Relaxed point defects in ZrGeTe4 (Cmc21)

Each is one defect in a periodic cell, named by the atoms that it adds and removes. Nearby atoms may have rearranged, and its site needn't be the most stable one. Unless it was free, the lattice is the bulk crystal's, which may come from another functional.

Zr in place of one Te atom (Ge8Te31Zr9, charge -5, atomic moments summing to 0.6 μB), loosely relaxed in r2SCAN+rVV10:
48
Lattice="6.0108 8.0971 0 4.0072 0 11.0777 10.0181 -8.0971 0" pbc="T T T"
Zr 9.974 -5.668 0.029
Zr 8.076 2.248 0.126
Zr 4.147 2.273 0.078
Zr 12.041 2.294 0.096
Te 1.983 1.633 2.058
Te 14.034 1.596 2.132
Ge 4.082 4.321 2.147
Ge 10.082 -3.709 2.168
Te 6.107 1.772 2.224
Ge 8.067 4.317 2.197
Ge 5.934 -3.795 2.269
Te 10.155 1.75 2.309
Te 12.085 -1.952 2.527
Te 8.038 -1.919 2.556
Te 6.062 6.084 2.611
Te 4.027 -1.939 2.704
Zr 8.164 0.625 3.981
Te 14.08 -4.502 4.745
Te 9.99 -4.389 4.77
Te 8.077 3.59 4.82
Te 12.04 3.638 4.868
Te 8.061 7.737 5.019
Te 5.885 -0.16 5.237
Te 14.088 -0.235 5.267
Zr 12.136 -2.477 5.488
Zr 7.883 -2.363 5.639
Zr 16.107 -2.413 5.654
Zr 10.02 5.726 5.769
Te 10.093 -0.447 5.939
Te 13.965 -1.754 7.592
Ge 12.006 -4.396 7.698
Ge 6.077 3.7 7.709
Ge 8.156 -4.266 7.795
Ge 10.099 3.724 7.786
Te 6.066 -1.925 7.938
Te 7.988 6.109 7.863
Te 14.001 -6.143 8.073
Te 16.094 1.911 8.111
Te 8.041 1.931 8.159
Te 12.193 2.043 8.167
Te 10.086 0.241 10.218
Te 16.073 -3.761 10.329
Te 11.959 -3.64 10.294
Te 14.11 0.277 10.419
Te 10.081 4.358 10.394
Te 14.067 4.407 10.438
Te 18.111 0.282 10.538
Te 6.015 0.221 10.762

Ge in place of one Zr atom (Ge9Te32Zr7, charge -2), loosely relaxed in r2SCAN+rVV10:
48
Lattice="6.0108 8.0971 0 4.0072 0 11.0777 10.0181 -8.0971 0" pbc="T T T"
Zr 11.955 2.42 0.05
Zr 4.035 2.499 0.013
Te 6.022 1.663 2.049
Ge 10.072 -4.045 2.087
Ge 6.018 -3.738 2.134
Ge 14.046 -3.658 2.106
Te 9.889 1.609 2.068
Ge 8.014 4.432 2.099
Te 13.801 1.544 2.22
Te 2.16 1.642 2.21
Te 8.047 -2.082 2.545
Te 4.034 -1.958 2.536
Te 11.989 -2.04 2.539
Te 6.048 6.197 2.53
Te 14.074 -4.451 4.676
Te 8.023 3.627 4.684
Te 12.01 3.586 4.714
Te 10.033 -4.539 4.772
Te 6.068 -0.357 5.181
Te 10.003 -0.32 5.203
Te 14.002 -0.288 5.195
Te 8.072 7.821 5.199
Zr 12.019 -2.484 5.545
Zr 16.06 -2.435 5.545
Zr 8.024 -2.509 5.569
Zr 10.031 5.626 5.559
Te 14.051 -1.659 7.619
Te 6.019 -1.631 7.634
Te 10.064 -1.641 7.625
Te 8.002 6.463 7.624
Ge 11.97 -4.411 7.669
Ge 6.065 3.726 7.66
Ge 10.034 3.699 7.659
Ge 14.038 3.672 7.681
Te 14.029 -6.179 7.823
Te 8.042 1.937 8.036
Te 12.02 1.932 8.045
Te 16.002 1.893 8.073
Te 11.888 -3.605 10.223
Te 16.057 -3.569 10.206
Te 10.026 4.517 10.231
Te 13.983 4.478 10.262
Ge 13.997 -5.593 10.519
Te 9.993 0.292 10.752
Te 13.998 0.253 10.759
Te 5.983 0.441 10.825
Te 18.045 0.377 10.813
Zr 12.002 2.471 11.07

Ge in place of one Zr atom (Ge9Te32Zr7, charge -1, atomic moments summing to 0.6 μB), relaxed in r2SCAN+rVV10:
48
Lattice="6.0108 8.0971 0 4.0072 0 11.0777 10.0181 -8.0971 0" pbc="T T T"
Zr 4.049 2.517 0.017
Zr 11.94 2.423 0.054
Ge 6.004 -3.75 2.138
Ge 14.08 -3.643 2.112
Te 6.026 1.643 2.055
Te 9.886 1.601 2.073
Ge 8.021 4.435 2.089
Ge 10.09 -4.127 2.167
Te 13.799 1.565 2.23
Te 2.19 1.699 2.237
Te 8.091 -2.149 2.514
Te 11.968 -2.082 2.516
Te 4.041 -1.952 2.531
Te 6.057 6.215 2.527
Te 14.068 -4.466 4.675
Te 8.02 3.624 4.671
Te 12.007 3.573 4.712
Te 10.031 -4.576 4.814
Te 6.061 -0.355 5.172
Te 10.001 -0.333 5.194
Te 13.998 -0.297 5.185
Te 8.068 7.819 5.21
Zr 12.02 -2.499 5.537
Zr 16.058 -2.44 5.536
Zr 8.036 -2.533 5.555
Zr 10.027 5.614 5.554
Te 14.045 -1.663 7.601
Te 6.03 -1.636 7.607
Te 10.057 -1.641 7.615
Ge 6.073 3.727 7.647
Te 8.006 6.455 7.624
Ge 11.955 -4.416 7.662
Ge 10.031 3.686 7.66
Ge 14.032 3.665 7.684
Te 14.028 -6.172 7.847
Te 8.034 1.933 8.042
Te 12.02 1.92 8.04
Te 15.997 1.884 8.085
Te 11.879 -3.593 10.215
Te 16.062 -3.541 10.184
Te 10.029 4.531 10.223
Te 13.976 4.49 10.252
Ge 13.982 -5.513 10.508
Te 9.975 0.298 10.743
Te 13.99 0.259 10.756
Te 18.08 0.439 10.825
Te 5.943 0.514 10.871
Zr 11.997 2.468 11.067

Ge in place of one Te atom (Ge9Te31Zr8, charge +2), relaxed in r2SCAN+rVV10:
48
Lattice="6.0108 8.0971 0 4.0072 0 11.0777 10.0181 -8.0971 0" pbc="T T T"
Zr 12.004 2.269 0.243
Te 2.004 1.59 2.016
Te 5.926 1.579 2.023
Ge 10.033 -3.779 2.136
Te 9.847 1.456 2.11
Te 14.114 1.476 2.112
Ge 8.01 4.316 2.118
Ge 4.007 4.37 2.096
Ge 6.012 -3.8 2.204
Te 4.029 -2.033 2.488
Te 8.003 -2.038 2.492
Te 12.018 -1.989 2.492
Te 6.048 6.095 2.495
Te 10.038 -4.502 4.744
Te 14.032 -4.475 4.682
Te 8.026 3.587 4.708
Te 12.034 3.601 4.768
Te 6.012 -0.259 5.13
Te 14.058 -0.244 5.141
Te 10.033 -0.222 5.189
Te 8.025 7.835 5.155
Zr 8.022 -2.4 5.522
Zr 12.055 -2.389 5.51
Zr 16.057 -2.437 5.519
Zr 10.025 5.656 5.533
Ge 12.097 -4.314 7.536
Te 10.051 -1.572 7.578
Te 6.025 -1.542 7.565
Te 14.073 -1.547 7.565
Ge 6.033 3.758 7.645
Ge 13.959 3.794 7.554
Te 8.035 6.542 7.58
Ge 10.031 3.748 7.658
Te 13.982 -6.138 8.018
Te 8.018 1.964 8.027
Te 12.073 1.951 8.032
Ge 10.009 -5.439 8.689
Te 11.871 -3.699 10.225
Te 15.945 -3.59 10.224
Te 14.102 4.386 10.24
Te 10.042 4.496 10.235
Te 14.007 0.234 10.7
Te 18.027 0.245 10.703
Te 6.001 0.264 10.682
Te 9.985 0.26 10.685
Zr 7.996 2.461 11.034
Zr 14.016 -5.685 11.053
Zr 11.996 2.397 11.066

Ge in place of one Te atom (Ge9Te31Zr8, charge +4), loosely relaxed in r2SCAN+rVV10:
48
Lattice="6.0108 8.0971 0 4.0072 0 11.0777 10.0181 -8.0971 0" pbc="T T T"
Zr 3.977 2.427 0.002
Ge 10.048 -3.582 1.769
Te 9.97 1.575 2.009
Te 13.965 1.575 1.994
Ge 5.987 -3.763 2.095
Te 1.945 1.614 2.067
Te 5.975 1.554 2.058
Ge 4.044 4.345 2.103
Ge 7.994 4.335 2.109
Te 4.01 -2.019 2.501
Te 8.033 -2.016 2.521
Te 12.035 -2.015 2.543
Te 6.022 6.103 2.514
Te 13.907 -4.504 4.696
Te 8.01 3.524 4.678
Te 12.16 3.572 4.662
Te 10.024 -0.34 5.11
Te 5.953 -0.294 5.216
Te 14.1 -0.267 5.178
Te 8.034 7.774 5.179
Zr 16.068 -2.515 5.518
Zr 7.932 -2.375 5.51
Zr 12.141 -2.366 5.532
Zr 9.995 5.556 5.515
Ge 10.005 -4.201 6.195
Te 5.933 -1.641 7.62
Te 10.033 -1.554 7.607
Te 14.146 -1.558 7.615
Ge 6.054 3.668 7.648
Te 8.035 6.457 7.584
Ge 12.317 -4.279 7.739
Ge 9.958 3.682 7.661
Ge 13.748 3.805 7.754
Te 16.061 1.935 7.896
Te 14.082 -6.196 8.032
Te 8.007 1.895 8.048
Te 11.944 1.902 8.023
Te 15.991 -3.608 10.247
Te 9.957 4.478 10.234
Te 11.963 -3.572 10.263
Te 13.975 4.531 10.269
Te 17.993 0.267 10.645
Te 9.971 0.262 10.718
Te 14.007 0.291 10.658
Te 5.987 0.249 10.761
Zr 14.008 -5.695 11.033
Zr 15.994 2.459 11.046
Zr 11.968 2.437 11.051

Ge in place of one Te atom (Ge9Te31Zr8, charge -2), relaxed in r2SCAN+rVV10:
48
Lattice="6.0108 8.0971 0 4.0072 0 11.0777 10.0181 -8.0971 0" pbc="T T T"
Zr 7.948 2.47 0.052
Zr 11.938 2.539 0.112
Te 11.893 -6.466 2.027
Ge 9.963 -3.776 2.124
Ge 13.997 -3.667 2.105
Te 5.888 1.633 2.087
Te 9.9 1.595 2.128
Te 13.991 1.776 2.081
Ge 8.009 4.424 2.133
Ge 6.043 -3.748 2.257
Te 12.022 -1.93 2.518
Te 6.017 6.169 2.505
Te 8.021 -1.997 2.635
Te 4.015 -1.949 2.599
Te 10.121 -4.482 4.73
Te 14.076 -4.46 4.676
Te 8.061 3.6 4.688
Te 12.082 3.576 4.821
Te 10.035 -0.295 5.246
Te 14.082 -0.235 5.172
Te 6.065 -0.333 5.28
Te 8.058 7.839 5.299
Zr 16.095 -2.461 5.529
Zr 12.112 -2.416 5.57
Zr 10.073 5.609 5.589
Zr 8.108 -2.542 5.678
Ge 11.995 -4.448 7.57
Te 14.145 -1.576 7.579
Ge 16.33 1.743 7.637
Ge 6.065 3.714 7.628
Te 8.089 6.271 7.584
Te 6.124 -1.66 7.681
Te 10.161 -1.613 7.661
Ge 10.118 3.676 7.68
Ge 14.322 3.476 7.848
Te 14.09 -6.089 7.971
Te 8.057 1.957 8.039
Te 12.102 1.92 8.123
Te 17.582 0.701 9.906
Te 15.913 -3.628 10.242
Te 11.857 -3.532 10.164
Te 9.924 4.487 10.262
Te 13.93 4.507 10.323
Te 5.826 0.292 10.7
Te 9.934 0.293 10.764
Te 13.951 0.348 10.759
Zr 13.828 -5.636 11.001
Zr 7.926 2.467 11.074

Ge in place of one Te atom (Ge9Te31Zr8, charge -4), relaxed in r2SCAN+rVV10:
48
Lattice="6.0108 8.0971 0 4.0072 0 11.0777 10.0181 -8.0971 0" pbc="T T T"
Zr 7.956 2.456 0.09
Zr 11.938 2.534 0.11
Te 11.864 -6.381 1.955
Ge 9.971 -3.745 2.081
Ge 14.005 -3.657 2.071
Te 5.865 1.607 2.112
Te 14.018 1.751 2.059
Te 9.945 1.574 2.151
Ge 8.014 4.414 2.157
Ge 6.033 -3.76 2.261
Te 12.028 -1.91 2.482
Te 6.037 6.179 2.509
Te 4.015 -1.959 2.626
Te 8.014 -1.993 2.632
Te 10.129 -4.457 4.694
Te 14.118 -4.384 4.662
Te 8.058 3.607 4.71
Te 12.046 3.636 4.852
Te 8.056 7.844 4.93
Te 10.026 -0.272 5.228
Te 14.072 -0.19 5.183
Te 6.067 -0.314 5.309
Zr 12.12 -2.402 5.544
Zr 16.184 -2.348 5.552
Zr 9.965 5.705 5.647
Zr 8.105 -2.54 5.674
Ge 11.999 -4.454 7.531
Te 10.166 -1.609 7.642
Te 14.14 -1.573 7.561
Ge 16.348 1.719 7.609
Ge 6.108 3.764 7.599
Te 6.128 -1.664 7.704
Ge 10.051 3.73 7.711
Te 8.092 6.082 7.749
Te 14.089 -6.074 7.921
Ge 14.357 3.442 7.864
Te 8.041 1.964 8.048
Te 12.128 1.915 8.16
Te 17.575 0.704 9.88
Te 11.853 -3.531 10.142
Te 15.914 -3.629 10.219
Te 9.936 4.444 10.312
Te 13.929 4.513 10.33
Te 5.806 0.274 10.674
Te 13.931 0.399 10.691
Te 9.926 0.286 10.781
Zr 13.828 -5.621 10.958
Zr 7.89 2.462 11.073

Ge in place of one Te atom (Ge9Te31Zr8, charge +1, atomic moments summing to 0.7 μB), relaxed in r2SCAN+rVV10:
48
Lattice="6.0108 8.0971 0 4.0072 0 11.0777 10.0181 -8.0971 0" pbc="T T T"
Zr 11.983 2.318 0.201
Te 1.989 1.604 2.021
Te 5.926 1.594 2.022
Ge 10.017 -3.772 2.133
Te 9.858 1.485 2.108
Te 14.079 1.499 2.091
Ge 8.016 4.341 2.112
Ge 4.009 4.379 2.088
Ge 6.005 -3.781 2.194
Te 4.03 -2.011 2.505
Te 8.002 -2.026 2.508
Te 12.012 -1.993 2.501
Te 6.044 6.109 2.496
Te 10.036 -4.497 4.739
Te 14.049 -4.474 4.669
Te 8.033 3.606 4.701
Te 12.036 3.606 4.758
Te 6.009 -0.258 5.156
Te 10.037 -0.245 5.209
Te 14.061 -0.246 5.153
Te 8.026 7.832 5.172
Zr 8.02 -2.418 5.542
Zr 12.069 -2.418 5.525
Zr 16.054 -2.446 5.529
Zr 10.034 5.651 5.548
Ge 12.057 -4.405 7.514
Te 6.045 -1.555 7.577
Te 10.066 -1.6 7.594
Te 14.072 -1.556 7.569
Ge 6.028 3.729 7.643
Ge 14.034 3.754 7.584
Te 8.038 6.535 7.591
Ge 10.049 3.726 7.658
Te 14.016 -6.148 8.008
Te 8.028 1.965 8.02
Te 12.077 1.958 8.036
Ge 10.044 -5.495 8.599
Te 11.869 -3.698 10.205
Te 15.945 -3.598 10.222
Te 10.017 4.497 10.232
Te 14.05 4.416 10.267
Te 5.993 0.274 10.689
Te 9.982 0.271 10.686
Te 14.001 0.251 10.705
Te 18.007 0.269 10.684
Zr 14.002 -5.673 11.049
Zr 7.993 2.465 11.037
Zr 11.996 2.418 11.069

Ge in place of one Te atom (Ge9Te31Zr8, charge +3, atomic moments summing to 0.6 μB), loosely relaxed in r2SCAN+rVV10:
48
Lattice="6.0108 8.0971 0 4.0072 0 11.0777 10.0181 -8.0971 0" pbc="T T T"
Zr 3.973 2.429 0.004
Ge 10.059 -3.582 1.777
Te 9.962 1.578 1.999
Te 13.945 1.594 2.005
Te 11.95 -6.493 2.069
Ge 5.984 -3.748 2.092
Te 5.961 1.571 2.066
Ge 4.036 4.334 2.121
Ge 7.997 4.334 2.107
Te 4.008 -2.011 2.512
Te 8.044 -2.02 2.536
Te 6.016 6.096 2.515
Te 12.02 -2.039 2.609
Te 13.947 -4.5 4.719
Te 8.015 3.547 4.683
Te 12.135 3.569 4.655
Te 10.015 -0.349 5.148
Te 14.117 -0.208 5.144
Te 5.958 -0.304 5.211
Te 8.042 7.782 5.194
Zr 16.075 -2.487 5.524
Zr 7.959 -2.41 5.536
Zr 10.018 5.566 5.534
Zr 12.187 -2.361 5.62
Ge 10.05 -4.262 6.006
Te 5.984 -1.637 7.619
Te 10.045 -1.563 7.63
Te 14.182 -1.493 7.597
Ge 6.014 3.684 7.649
Te 8.06 6.455 7.595
Ge 12.301 -4.246 7.715
Ge 9.957 3.677 7.667
Ge 13.831 3.696 7.715
Te 15.983 1.941 7.853
Te 14.036 -6.186 8.037
Te 7.971 1.919 8.043
Te 11.904 1.877 8.013
Te 9.954 4.48 10.241
Te 13.973 4.503 10.243
Te 11.963 -3.582 10.251
Te 15.98 -3.606 10.262
Te 14.003 0.289 10.646
Te 5.979 0.255 10.749
Te 9.972 0.258 10.722
Te 17.982 0.268 10.667
Zr 13.993 -5.695 11.042
Zr 11.958 2.428 11.047
Zr 15.99 2.469 11.038

Ge in place of one Te atom (Ge9Te31Zr8, charge -1, atomic moments summing to 0.6 μB), loosely relaxed in r2SCAN+rVV10:
48
Lattice="6.0108 8.0971 0 4.0072 0 11.0777 10.0181 -8.0971 0" pbc="T T T"
Zr 7.942 2.461 0.052
Zr 11.917 2.55 0.133
Te 11.898 -6.47 2.023
Te 13.979 1.741 2.013
Ge 9.98 -3.767 2.119
Ge 14.001 -3.677 2.103
Te 5.892 1.624 2.084
Te 9.894 1.604 2.14
Ge 7.998 4.413 2.134
Ge 6.026 -3.728 2.263
Te 12.024 -1.938 2.51
Te 6.017 6.166 2.504
Te 8.026 -1.996 2.621
Te 3.998 -1.945 2.596
Te 10.111 -4.499 4.729
Te 14.069 -4.462 4.678
Te 8.048 3.602 4.691
Te 12.08 3.563 4.814
Te 10.023 -0.295 5.243
Te 14.069 -0.228 5.163
Te 6.053 -0.337 5.276
Te 8.013 7.863 5.327
Zr 16.081 -2.458 5.53
Zr 12.117 -2.413 5.563
Zr 10.089 5.59 5.58
Zr 8.11 -2.543 5.655
Ge 12.056 -4.416 7.571
Te 10.156 -1.617 7.649
Te 14.152 -1.54 7.579
Ge 6.074 3.72 7.636
Te 8.119 6.294 7.575
Te 6.128 -1.669 7.67
Ge 10.117 3.666 7.682
Ge 16.359 1.83 7.751
Ge 14.29 3.485 7.826
Te 14.103 -6.099 7.968
Te 8.053 1.947 8.038
Te 12.096 1.903 8.124
Te 17.601 0.65 9.974
Te 15.917 -3.605 10.236
Te 11.849 -3.545 10.154
Te 9.92 4.486 10.255
Te 13.93 4.495 10.311
Te 5.832 0.283 10.7
Te 9.926 0.287 10.758
Te 13.95 0.338 10.782
Zr 13.871 -5.632 10.987
Zr 7.931 2.461 11.071

Ge in place of one Te atom (Ge9Te31Zr8, charge -3, atomic moments summing to 0.6 μB), relaxed in r2SCAN+rVV10:
48
Lattice="6.0108 8.0971 0 4.0072 0 11.0777 10.0181 -8.0971 0" pbc="T T T"
Zr 7.951 2.46 0.063
Zr 11.943 2.537 0.104
Te 11.875 -6.427 1.99
Ge 9.968 -3.753 2.096
Ge 14.003 -3.656 2.092
Te 5.875 1.621 2.097
Te 9.917 1.585 2.134
Te 13.999 1.773 2.064
Ge 8.008 4.418 2.139
Ge 6.038 -3.753 2.254
Te 12.026 -1.914 2.498
Te 6.029 6.178 2.498
Te 4.009 -1.952 2.606
Te 8.014 -1.991 2.629
Te 10.129 -4.463 4.704
Te 14.099 -4.413 4.671
Te 8.059 3.601 4.692
Te 12.059 3.614 4.831
Te 8.069 7.851 5.102
Te 10.032 -0.278 5.233
Te 14.082 -0.203 5.174
Te 6.07 -0.32 5.293
Zr 16.146 -2.394 5.54
Zr 12.116 -2.401 5.554
Zr 10.006 5.665 5.619
Zr 8.102 -2.54 5.671
Ge 11.998 -4.444 7.544
Te 10.158 -1.607 7.645
Te 14.136 -1.558 7.569
Ge 16.344 1.733 7.604
Ge 6.094 3.751 7.615
Te 6.122 -1.656 7.688
Ge 10.086 3.71 7.695
Te 8.075 6.161 7.674
Ge 14.336 3.458 7.848
Te 14.092 -6.071 7.938
Te 8.052 1.968 8.043
Te 12.105 1.927 8.132
Te 17.584 0.709 9.875
Te 11.856 -3.527 10.146
Te 15.915 -3.622 10.23
Te 9.934 4.47 10.286
Te 13.93 4.505 10.32
Te 5.818 0.29 10.682
Te 13.954 0.359 10.744
Te 9.928 0.289 10.771
Zr 13.831 -5.623 10.973
Zr 7.91 2.473 11.073

Te in place of one Zr atom (Ge8Te33Zr7, charge -2), loosely relaxed in r2SCAN+rVV10:
48
Lattice="6.0108 8.0971 0 4.0072 0 11.0777 10.0181 -8.0971 0" pbc="T T T"
Zr 4.113 2.413 0.05
Zr 11.873 2.431 0.058
Te 9.865 1.749 2.04
Ge 10.066 -3.907 2.141
Ge 6.022 -3.726 2.134
Te 6.073 1.601 2.053
Ge 4.053 4.383 2.121
Ge 8.015 4.442 2.092
Te 13.7 1.501 2.242
Te 2.193 1.584 2.26
Te 4.047 -1.958 2.546
Te 8.05 -2.025 2.537
Te 12.027 -2.023 2.568
Te 6.022 6.178 2.553
Te 8.02 3.648 4.688
Te 12.066 3.653 4.728
Te 10.025 -4.531 4.768
Te 14.032 -4.398 4.773
Te 10.028 -0.327 4.838
Te 6.05 -0.307 5.207
Te 8.072 7.844 5.174
Te 14.019 -0.247 5.262
Zr 8.129 -2.389 5.59
Zr 11.923 -2.371 5.59
Zr 16.06 -2.409 5.561
Zr 10.045 5.635 5.569
Te 6.037 -1.594 7.634
Ge 6.141 3.739 7.64
Te 8.039 6.499 7.621
Te 14.04 -6.089 7.723
Ge 11.834 -4.305 7.657
Te 14.047 -1.628 7.654
Ge 10.045 3.678 7.658
Ge 14.044 3.736 7.681
Te 10.048 -1.859 7.792
Te 8.067 1.9 8.035
Te 12.011 1.927 8.045
Te 15.974 1.926 8.08
Te 11.885 -3.605 10.222
Te 16.061 -3.64 10.245
Te 9.968 4.523 10.236
Te 13.984 4.504 10.272
Te 13.959 -5.677 10.561
Te 10.053 0.254 10.694
Te 13.97 0.235 10.803
Te 6.13 0.282 10.912
Te 17.918 0.264 10.852
Zr 11.993 2.479 11.046

Te in place of one Zr atom (Ge8Te33Zr7, charge -4), relaxed in r2SCAN+rVV10:
48
Lattice="6.0108 8.0971 0 4.0072 0 11.0777 10.0181 -8.0971 0" pbc="T T T"
Zr 11.893 2.46 0.101
Te 6.04 1.604 2.017
Te 9.857 1.745 2.051
Ge 4.022 4.413 2.057
Ge 8.005 4.446 2.076
Ge 6.031 -3.694 2.152
Te 2.175 1.603 2.219
Ge 10.066 -4.073 2.266
Te 13.695 1.532 2.372
Te 11.977 -2.043 2.516
Te 4.039 -1.934 2.533
Te 6.025 6.195 2.503
Te 8.068 -2.042 2.564
Te 14.025 -4.409 4.613
Te 8.039 3.655 4.659
Te 12.06 3.672 4.739
Te 10.04 -0.339 4.853
Te 9.99 -4.542 4.967
Te 6.028 -0.278 5.217
Te 14.005 -0.251 5.229
Te 8.042 7.846 5.158
Zr 16.033 -2.43 5.517
Zr 8.14 -2.382 5.614
Zr 11.915 -2.413 5.582
Zr 10.034 5.661 5.564
Te 14.04 -6.216 7.628
Ge 11.978 -4.4 7.633
Te 14.059 -1.67 7.625
Te 6.026 -1.607 7.648
Ge 6.035 3.645 7.551
Ge 10.054 3.689 7.62
Te 7.994 6.466 7.602
Ge 14.111 3.768 7.71
Te 10.059 -1.86 7.817
Te 8.069 1.916 7.98
Te 12.036 1.959 8.031
Te 16.007 1.935 8.135
Te 16.098 -3.589 10.141
Te 11.866 -3.544 10.2
Te 9.996 4.529 10.192
Te 14.008 4.518 10.319
Te 10.065 0.281 10.586
Te 13.957 -5.408 10.722
Te 13.994 0.266 10.795
Te 6.086 0.372 10.806
Te 17.996 0.386 10.931
Zr 11.993 2.487 11.045
Zr 8.11 2.428 11.073

Te in place of one Zr atom (Ge8Te33Zr7, charge -6), loosely relaxed in r2SCAN+rVV10:
48
Lattice="6.0108 8.0971 0 4.0072 0 11.0777 10.0181 -8.0971 0" pbc="T T T"
Zr 4.126 2.417 0.019
Zr 8.06 2.378 0.052
Zr 11.813 2.369 0.144
Te 6.042 1.626 2.077
Ge 4.031 4.425 2.057
Ge 8.066 4.361 2.137
Ge 10.044 -3.99 2.245
Ge 6.021 -3.728 2.174
Te 2.134 1.579 2.154
Te 9.898 1.981 2.246
Te 13.741 1.513 2.353
Te 4.046 -1.951 2.539
Te 11.975 -2.004 2.496
Te 6.021 6.189 2.502
Te 8.077 -2.002 2.555
Te 14.025 -4.427 4.599
Te 7.998 3.681 4.734
Te 12.05 3.715 4.78
Te 9.986 -4.549 4.932
Te 10.051 -0.311 4.883
Te 8.046 7.893 5.102
Te 6.038 -0.255 5.244
Te 13.988 -0.238 5.248
Zr 11.935 -2.426 5.543
Zr 16.038 -2.372 5.515
Zr 8.152 -2.384 5.604
Zr 9.995 5.701 5.594
Ge 6.036 3.676 7.526
Te 14.021 -6.216 7.646
Ge 11.975 -4.426 7.581
Te 14.025 -1.805 7.569
Ge 10.062 3.709 7.63
Te 7.974 6.414 7.647
Te 6.047 -1.588 7.66
Ge 14.103 3.744 7.729
Te 10.071 -1.891 7.782
Te 8.065 1.957 8.008
Te 12.037 1.936 8.087
Te 16.01 1.918 8.142
Te 16.112 -3.574 10.125
Te 11.832 -3.607 10.182
Te 10.024 4.483 10.226
Te 13.99 4.505 10.33
Te 13.985 0.318 10.43
Te 10.064 0.275 10.567
Te 13.963 -5.381 10.724
Te 6.093 0.357 10.733
Te 17.978 0.357 10.919

Te in place of one Zr atom (Ge8Te33Zr7, charge -3, atomic moments summing to 0.6 μB), loosely relaxed in r2SCAN+rVV10:
48
Lattice="6.0108 8.0971 0 4.0072 0 11.0777 10.0181 -8.0971 0" pbc="T T T"
Zr 4.109 2.431 0.019
Zr 11.879 2.447 0.078
Te 6.053 1.605 2.025
Te 9.856 1.729 2.04
Ge 6.022 -3.711 2.142
Ge 4.043 4.407 2.086
Ge 8.012 4.445 2.076
Ge 10.07 -3.99 2.21
Te 13.691 1.524 2.319
Te 2.205 1.619 2.26
Te 8.059 -2.04 2.539
Te 11.999 -2.028 2.537
Te 4.043 -1.941 2.533
Te 6.036 6.194 2.522
Te 14.034 -4.408 4.674
Te 8.032 3.65 4.665
Te 12.067 3.66 4.728
Te 10.012 -4.537 4.863
Te 10.037 -0.329 4.861
Te 6.041 -0.294 5.204
Te 14.007 -0.252 5.227
Te 8.057 7.845 5.172
Zr 16.048 -2.423 5.53
Zr 8.133 -2.384 5.599
Zr 11.927 -2.395 5.584
Zr 10.04 5.648 5.559
Ge 11.932 -4.372 7.633
Te 6.029 -1.592 7.636
Te 14.058 -1.649 7.629
Ge 6.068 3.683 7.584
Ge 10.049 3.686 7.631
Te 8.013 6.478 7.606
Te 14.036 -6.168 7.683
Ge 14.079 3.75 7.69
Te 10.055 -1.86 7.8
Te 8.063 1.915 8.003
Te 12.026 1.944 8.028
Te 15.994 1.927 8.108
Te 11.851 -3.551 10.196
Te 16.09 -3.595 10.185
Te 9.986 4.532 10.203
Te 13.997 4.512 10.287
Te 10.054 0.275 10.624
Te 13.948 -5.479 10.677
Te 13.983 0.252 10.785
Te 6.089 0.361 10.879
Te 17.968 0.351 10.893
Zr 11.991 2.482 11.038

Te in place of one Zr atom (Ge8Te33Zr7, charge -7, atomic moments summing to 0.6 μB), relaxed in r2SCAN+rVV10:
48
Lattice="6.0108 8.0971 0 4.0072 0 11.0777 10.0181 -8.0971 0" pbc="T T T"
Zr 4.14 2.441 0.001
Zr 8.069 2.365 0.058
Zr 11.822 2.358 0.152
Ge 14.056 -3.637 2.026
Te 2.199 1.657 2.095
Te 6.053 1.684 2.094
Ge 8.066 4.362 2.141
Ge 10.065 -4.012 2.241
Ge 6.016 -3.722 2.176
Te 9.904 1.981 2.257
Te 13.759 1.505 2.361
Te 11.964 -1.99 2.487
Te 6.033 6.208 2.52
Te 8.091 -2.013 2.553
Te 4.041 -1.938 2.555
Te 14.011 -4.41 4.567
Te 7.994 3.694 4.738
Te 12.028 3.741 4.79
Te 9.965 -4.571 4.94
Te 10.048 -0.306 4.916
Te 8.01 7.865 5.037
Te 6.036 -0.258 5.24
Te 13.971 -0.242 5.262
Zr 11.923 -2.438 5.538
Zr 16.041 -2.354 5.541
Zr 8.155 -2.396 5.602
Zr 9.954 5.734 5.629
Ge 6.01 3.675 7.513
Te 14.018 -6.231 7.612
Ge 11.985 -4.441 7.574
Te 13.992 -1.857 7.576
Ge 10.06 3.728 7.645
Te 6.058 -1.574 7.668
Ge 14.112 3.735 7.722
Te 7.936 6.328 7.743
Te 10.061 -1.922 7.776
Te 8.07 1.974 8.009
Te 12.033 1.937 8.085
Te 16.013 1.911 8.162
Te 16.12 -3.572 10.101
Te 11.839 -3.63 10.189
Te 10.06 4.491 10.236
Te 14.004 4.491 10.334
Te 13.995 0.304 10.415
Te 10.063 0.304 10.521
Te 13.989 -5.385 10.733
Te 6.09 0.351 10.707
Te 17.959 0.332 10.932

Te in place of one Ge atom (Ge7Te33Zr8, charge -2), loosely relaxed in r2SCAN+rVV10:
48
Lattice="6.0108 8.0971 0 4.0072 0 11.0777 10.0181 -8.0971 0" pbc="T T T"
Te 10.023 -3.488 1.876
Te 14.036 1.735 1.94
Te 1.943 1.543 2.002
Te 5.95 1.744 2.009
Ge 5.983 -3.693 2.148
Ge 14.041 -3.682 2.13
Te 10.012 1.588 2.064
Ge 8.022 4.313 2.128
Te 3.957 -2.01 2.532
Te 6.082 6.08 2.522
Te 12.345 -1.654 2.742
Te 7.702 -1.661 2.77
Te 10.029 -4.287 4.634
Te 14 -4.497 4.697
Te 8.02 3.632 4.749
Te 12.047 3.582 4.71
Te 13.981 -0.388 4.835
Te 6.083 -0.393 4.852
Te 10.015 -0.241 5.325
Te 8.018 7.82 5.26
Zr 15.976 -2.458 5.578
Zr 10.078 5.644 5.583
Zr 7.938 -2.391 5.686
Zr 12.106 -2.369 5.656
Ge 12.067 -4.408 7.634
Ge 6.018 3.685 7.641
Te 8.018 6.463 7.628
Te 10.037 -1.581 7.703
Ge 10.059 3.693 7.676
Ge 14.018 3.707 7.701
Te 5.925 -1.876 7.781
Te 14.089 -1.785 7.761
Te 14.045 -6.185 7.962
Te 8.011 1.897 8.034
Te 12.05 1.926 8.038
Te 16.035 1.916 7.976
Te 12.003 -3.63 10.209
Te 16.022 -3.634 10.211
Te 9.991 4.455 10.254
Te 14.003 4.455 10.271
Te 6.028 0.238 10.632
Te 14.026 0.244 10.728
Te 18.021 0.241 10.683
Te 9.996 0.274 10.743
Zr 14.029 -5.71 10.99
Zr 16.041 2.44 11.039
Zr 7.972 2.438 11.057
Zr 12 2.432 11.076
